Relaxed crystal structures

Ru5ZnAl6 (Immm), relaxed in r2SCAN:
{"group": "Immm", "cell": {"a": 4.201, "b": 6.131, "c": 12.477}, "sites": [["Ru", "2a", 0, 0, 0], ["Ru", "4i", 0, 0, 0.3504], ["Ru", "4j", 0.5, 0, 0.1705], ["Zn", "2d", 0.5, 0, 0.5], ["Al", "4h", 0, 0.2786, 0.5], ["Al", "8l", 0, 0.2359, 0.1736]]}

RuZn3 (P63/mmc), relaxed in r2SCAN:
{"group": "P6_3/mmc", "cell": {"a": 5.352, "c": 4.323}, "sites": [["Ru", "2c", "1/3", "2/3", 0.25], ["Zn", "6h", 0.8304, 0.6608, 0.25]]}

RuZn3 (I4/mmm), relaxed in r2SCAN:
{"group": "I4/mmm", "cell": {"a": 3.717, "c": 15.645}, "sites": [["Ru", "4e", 0, 0, 0.119], ["Zn", "4c", 0, 0.5, 0], ["Zn", "4d", 0, 0.5, 0.25], ["Zn", "4e", 0, 0, 0.3713]]}

Ru9Zn7Sb8 (Fm-3m), relaxed in r2SCAN:
{"group": "Fm-3m", "cell": {"a": 11.904}, "sites": [["Ru", "4b", 0.5, 0.5, 0.5], ["Ru", "32f", 0.1235, 0.1235, 0.1235], ["Zn", "4a", 0, 0, 0], ["Zn", "24d", 0, 0.25, 0.25], ["Sb", "8c", 0.25, 0.25, 0.25], ["Sb", "24e", 0.2736, 0, 0]]}

YRu2Zn20 (Fd-3m), relaxed in r2SCAN:
{"group": "Fd-3m", "origin": 2, "cell": {"a": 14.063}, "sites": [["Y", "8a", 0.125, 0.125, 0.125], ["Ru", "16d", 0.5, 0.5, 0.5], ["Zn", "96g", 0.0591, 0.0591, 0.3252], ["Zn", "48f", 0.4881, 0.125, 0.125], ["Zn", "16c", 0, 0, 0]]}

RuZn6 (Fm-3m), relaxed in r2SCAN:
{"group": "Fm-3m", "cell": {"a": 7.47}, "sites": [["Ru", "4a", 0, 0, 0], ["Zn", "24d", 0, 0.25, 0.25]]}

RuPtZn6 (Fm-3m), relaxed in r2SCAN:
{"group": "Fm-3m", "cell": {"a": 7.599}, "sites": [["Ru", "4a", 0, 0, 0], ["Pt", "4b", 0.5, 0.5, 0.5], ["Zn", "24d", 0, 0.25, 0.25]]}

RuRhZn6 (Fm-3m), relaxed in r2SCAN:
{"group": "Fm-3m", "cell": {"a": 7.536}, "sites": [["Ru", "4a", 0, 0, 0], ["Rh", "4b", 0.5, 0.5, 0.5], ["Zn", "24d", 0, 0.25, 0.25]]}

RuIrZn6 (Fm-3m), relaxed in r2SCAN:
{"group": "Fm-3m", "cell": {"a": 7.551}, "sites": [["Ru", "4a", 0, 0, 0], ["Ir", "4b", 0.5, 0.5, 0.5], ["Zn", "24d", 0, 0.25, 0.25]]}

RuIrZn6 (Cmcm), relaxed in r2SCAN:
{"group": "Cmcm", "cell": {"a": 5.319, "b": 15.255, "c": 5.319}, "sites": [["Ru", "4c", 0, 0.1314, 0.25], ["Ir", "4c", 0, 0.3703, 0.25], ["Zn", "4c", 0, 0.6214, 0.25], ["Zn", "4c", 0, 0.8779, 0.25], ["Zn", "8e", 0.2464, 0, 0], ["Zn", "8d", 0.25, 0.25, 0]]}

RuPdZn6 (Fm-3m), relaxed in r2SCAN:
{"group": "Fm-3m", "cell": {"a": 7.581}, "sites": [["Ru", "4a", 0, 0, 0], ["Pd", "4b", 0.5, 0.5, 0.5], ["Zn", "24d", 0, 0.25, 0.25]]}

RuZn3 (I4/mmm), relaxed in r2SCAN:
{"group": "I4/mmm", "cell": {"a": 3.66, "c": 8.089}, "sites": [["Ru", "2a", 0, 0, 0], ["Zn", "2b", 0, 0, 0.5], ["Zn", "4d", 0, 0.5, 0.25]]}
